Relaxed structures: Fm-3m PbS(100) on I41/amd NbBO4(110)

4 cells of PbS(100) on 3 of NbBO4(110), with [01-1] along [1-10]; the film is strained by +4.6% and −2.2% in the plane and −0.2% along its normal. The learned potential PET-MAD placed the film on the substrate, for up to three pairs of terminations. DFT then relaxed up to 6 Å on each side of the interface, with the rest of the substrate held and the rest of the film rigid, and the same atoms of each slab alone.

The interface (24 B, 24 Nb, 96 O, 32 Pb and 32 S atoms), relaxed in r2SCAN+rVV10:
208
Lattice="-7.4594 4.6517 0 -0.6216 -9.3035 0 0 0 53.76" pbc="T T F"
O -1.902 -8.26 6.534
O -1.602 -5.699 6.524
O -4.181 -3.608 6.534
O -3.882 -1.047 6.524
O -6.461 1.044 6.534
O -6.161 3.604 6.524
B -1.761 -6.979 7.278
B -4.04 -2.328 7.278
B -6.319 2.324 7.278
Nb -5.492 -4.651 7.502
Nb -0.312 -4.651 7.502
Nb -2.591 0.001 7.502
O -2.998 -7.244 8.14
O -5.278 -2.592 8.14
O -7.557 2.059 8.14
O -0.536 -6.702 8.157
O -2.815 -2.051 8.157
O -5.095 2.601 8.157
O -4.096 -5.02 8.864
O -6.89 -4.279 8.858
O -1.71 -4.279 8.858
O -6.375 -0.368 8.864
O -1.195 -0.368 8.864
O -3.989 0.373 8.858
Nb -4.352 -6.976 9.615
Nb -6.631 -2.324 9.615
Nb -1.451 -2.324 9.615
B -2.901 -4.651 9.65
B -5.181 0.001 9.65
B -0.001 0.001 9.65
O -0.772 -8.083 10.423
O -2.745 -5.873 10.417
O -3.052 -3.432 10.423
O -5.024 -1.221 10.417
O -5.331 1.22 10.423
O -7.304 3.431 10.417
O -5.334 -5.877 11.035
O -5.647 -3.426 11.034
O -0.467 -3.426 11.034
O -7.613 -1.225 11.035
O -2.433 -1.225 11.035
O -2.746 1.226 11.034
Nb -1.761 -6.978 11.819
B -5.491 -4.652 11.819
B -0.311 -4.652 11.819
Nb -4.04 -2.326 11.819
B -2.59 0 11.819
Nb -6.32 2.326 11.819
O -6.665 -5.049 12.605
O -1.485 -5.049 12.605
O -4.317 -4.254 12.605
O -3.764 -0.397 12.605
O -6.596 0.398 12.605
O -1.416 0.398 12.605
O -3.178 -6.58 13.231
O -7.804 -2.723 13.231
O -2.624 -2.723 13.231
O -5.457 -1.928 13.231
O -0.277 -1.928 13.231
O -4.904 1.928 13.231
Nb -2.901 -4.652 14.017
B -6.631 -2.326 14.017
B -1.45 -2.326 14.017
Nb -5.18 0 14.017
Nb 0 0 14.017
B -3.73 2.326 14.017
O -4.511 -5.749 14.803
O -6.471 -3.555 14.803
O -1.291 -3.555 14.803
O -6.79 -1.097 14.803
O -1.61 -1.097 14.803
O -3.57 1.097 14.803
O -1.602 -8.207 15.429
O -1.921 -5.749 15.429
O -3.881 -3.555 15.429
O -4.2 -1.097 15.429
O -6.16 1.097 15.429
O -6.479 3.555 15.429
B -1.761 -6.978 16.215
Nb -5.491 -4.652 16.215
Nb -0.311 -4.652 16.215
B -4.04 -2.326 16.215
Nb -2.59 0 16.215
B -6.32 2.326 16.215
O -2.935 -7.375 17
O -0.587 -6.58 17
O -5.214 -2.723 17
O -2.867 -1.928 17
O -7.494 1.928 17
O -5.146 2.723 17
O -4.075 -5.049 17.627
O -6.907 -4.254 17.627
O -1.727 -4.254 17.627
O -6.354 -0.397 17.627
O -1.174 -0.397 17.627
O -4.006 0.398 17.627
B -2.901 -4.652 18.412
Nb -6.631 -2.326 18.412
Nb -1.45 -2.326 18.412
B -5.18 0 18.412
B 0 0 18.412
Nb -3.73 2.326 18.412
O -0.775 -8.079 19.207
O -2.747 -5.877 19.207
O -3.056 -3.427 19.206
O -5.027 -1.225 19.206
O -5.333 1.226 19.206
O -7.305 3.427 19.207
O -5.337 -5.874 19.828
O -5.646 -3.429 19.828
O -0.466 -3.428 19.825
O -7.616 -1.224 19.827
O -2.434 -1.224 19.825
O -2.744 1.224 19.828
Nb -1.761 -6.978 20.619
B -5.491 -4.652 20.595
Nb -4.043 -2.327 20.615
B -7.768 0.001 20.59
B -2.59 -0.001 20.591
Nb -6.317 2.326 20.615
O -6.679 -5.03 21.391
O -1.497 -5.033 21.387
O -4.301 -4.273 21.388
O -3.778 -0.384 21.381
O -6.58 0.383 21.38
O -1.403 0.38 21.389
O -3.12 -6.686 22.099
O -7.861 -2.616 22.096
O -2.678 -2.616 22.084
O -5.397 -2.047 22.099
O -0.219 -2.037 22.088
O -4.962 2.044 22.096
Nb -2.895 -4.644 22.732
Nb -5.178 0 22.727
Nb -0.003 -0.005 22.735
B -1.448 -2.328 22.931
B -6.631 -2.321 22.951
B -3.729 2.321 22.95
O -4.213 -5.699 23.717
O -6.777 -3.603 23.719
O -1.574 -3.602 23.697
O -1.33 -1.058 23.701
O -6.5 -1.036 23.696
O -3.86 1.037 23.696
Pb -3.84 -5.745 26.529
S -4.321 -2.924 26.487
Pb -1.592 -2.174 26.462
S -5.936 2.886 26.513
S -0.63 -5.242 26.621
Pb -7.448 -3.33 26.586
Pb -5.375 0.102 26.558
S -2.119 0.605 26.598
Pb -4.428 -2.854 29.331
S -1.453 -2.296 29.338
S -5.178 0.023 29.319
Pb -2.273 0.643 29.348
S -3.656 -5.785 29.38
Pb -0.77 -5.157 29.368
S -7.325 -3.468 29.399
Pb -6.038 2.974 29.355
Pb -3.653 -5.771 32.407
S -0.7 -5.19 32.407
Pb -7.382 -3.446 32.407
S -4.43 -2.864 32.407
Pb -1.477 -2.283 32.407
Pb -5.207 0.043 32.407
S -2.254 0.625 32.407
S -5.984 2.951 32.407
S -3.653 -5.771 35.374
Pb -0.7 -5.19 35.374
S -7.382 -3.446 35.374
Pb -4.43 -2.864 35.374
S -1.477 -2.283 35.374
S -5.207 0.043 35.374
Pb -2.254 0.625 35.374
Pb -5.984 2.951 35.374
Pb -3.653 -5.771 38.34
S -0.7 -5.19 38.34
Pb -7.382 -3.446 38.34
S -4.43 -2.864 38.34
Pb -1.477 -2.283 38.34
Pb -5.207 0.043 38.34
S -2.254 0.625 38.34
S -5.984 2.951 38.34
S -3.653 -5.771 41.307
Pb -0.7 -5.19 41.307
S -7.382 -3.446 41.307
Pb -4.43 -2.864 41.307
S -1.477 -2.283 41.307
S -5.207 0.043 41.307
Pb -2.254 0.625 41.307
Pb -5.984 2.951 41.307
Pb -3.651 -5.778 44.397
S -0.665 -5.224 44.432
Pb -7.38 -3.452 44.397
S -4.395 -2.898 44.432
Pb -1.475 -2.289 44.397
Pb -5.205 0.037 44.397
S -2.219 0.591 44.432
S -5.949 2.917 44.432
S -3.537 -5.843 47.169
Pb -0.806 -5.112 47.202
S -7.267 -3.517 47.169
Pb -4.536 -2.786 47.202
S -1.362 -2.354 47.169
S -5.091 -0.028 47.169
Pb -2.361 0.703 47.202
Pb -6.09 3.029 47.202

The strained slab of Fm-3m PbS(100) alone (32 Pb and 32 S atoms), relaxed in r2SCAN+rVV10:
64
Lattice="-7.4594 4.6517 0 -0.6216 -9.3035 0 0 0 34.56" pbc="T T F"
Pb -3.768 -5.697 6.932
Pb -7.497 -3.372 6.93
Pb -1.592 -2.208 6.93
Pb -5.323 0.117 6.932
S -0.592 -5.26 6.973
S -4.324 -2.933 6.973
S -2.145 0.555 6.974
S -5.876 2.882 6.971
S -3.613 -5.794 9.7
Pb -0.71 -5.177 9.744
S -7.344 -3.473 9.701
Pb -4.441 -2.852 9.745
S -1.438 -2.307 9.7
S -5.168 0.018 9.701
Pb -2.267 0.637 9.745
Pb -5.997 2.968 9.745
Pb -3.666 -5.758 12.835
S -0.713 -5.176 12.835
Pb -7.395 -3.432 12.835
S -4.443 -2.85 12.835
Pb -1.49 -2.269 12.835
Pb -5.22 0.057 12.835
S -2.267 0.639 12.835
S -5.997 2.964 12.835
S -3.666 -5.758 15.802
Pb -0.713 -5.176 15.802
S -7.395 -3.432 15.802
Pb -4.443 -2.85 15.802
S -1.49 -2.269 15.802
S -5.22 0.057 15.802
Pb -2.267 0.639 15.802
Pb -5.997 2.964 15.802
Pb -3.666 -5.758 18.768
S -0.713 -5.176 18.768
Pb -7.395 -3.432 18.768
S -4.443 -2.85 18.768
Pb -1.49 -2.269 18.768
Pb -5.22 0.057 18.768
S -2.267 0.639 18.768
S -5.997 2.964 18.768
S -3.666 -5.758 21.735
Pb -0.713 -5.176 21.735
S -7.395 -3.432 21.735
Pb -4.443 -2.85 21.735
S -1.49 -2.269 21.735
S -5.22 0.057 21.735
Pb -2.267 0.639 21.735
Pb -5.997 2.964 21.735
Pb -3.663 -5.764 24.825
Pb -7.393 -3.438 24.825
Pb -1.488 -2.275 24.825
Pb -5.217 0.051 24.825
S -0.678 -5.21 24.86
S -4.407 -2.884 24.86
S -2.232 0.605 24.86
S -5.961 2.931 24.86
S -3.55 -5.829 27.597
Pb -0.819 -5.098 27.63
S -7.28 -3.503 27.597
Pb -4.549 -2.772 27.63
S -1.375 -2.34 27.597
S -5.104 -0.014 27.597
Pb -2.373 0.717 27.63
Pb -6.103 3.042 27.63
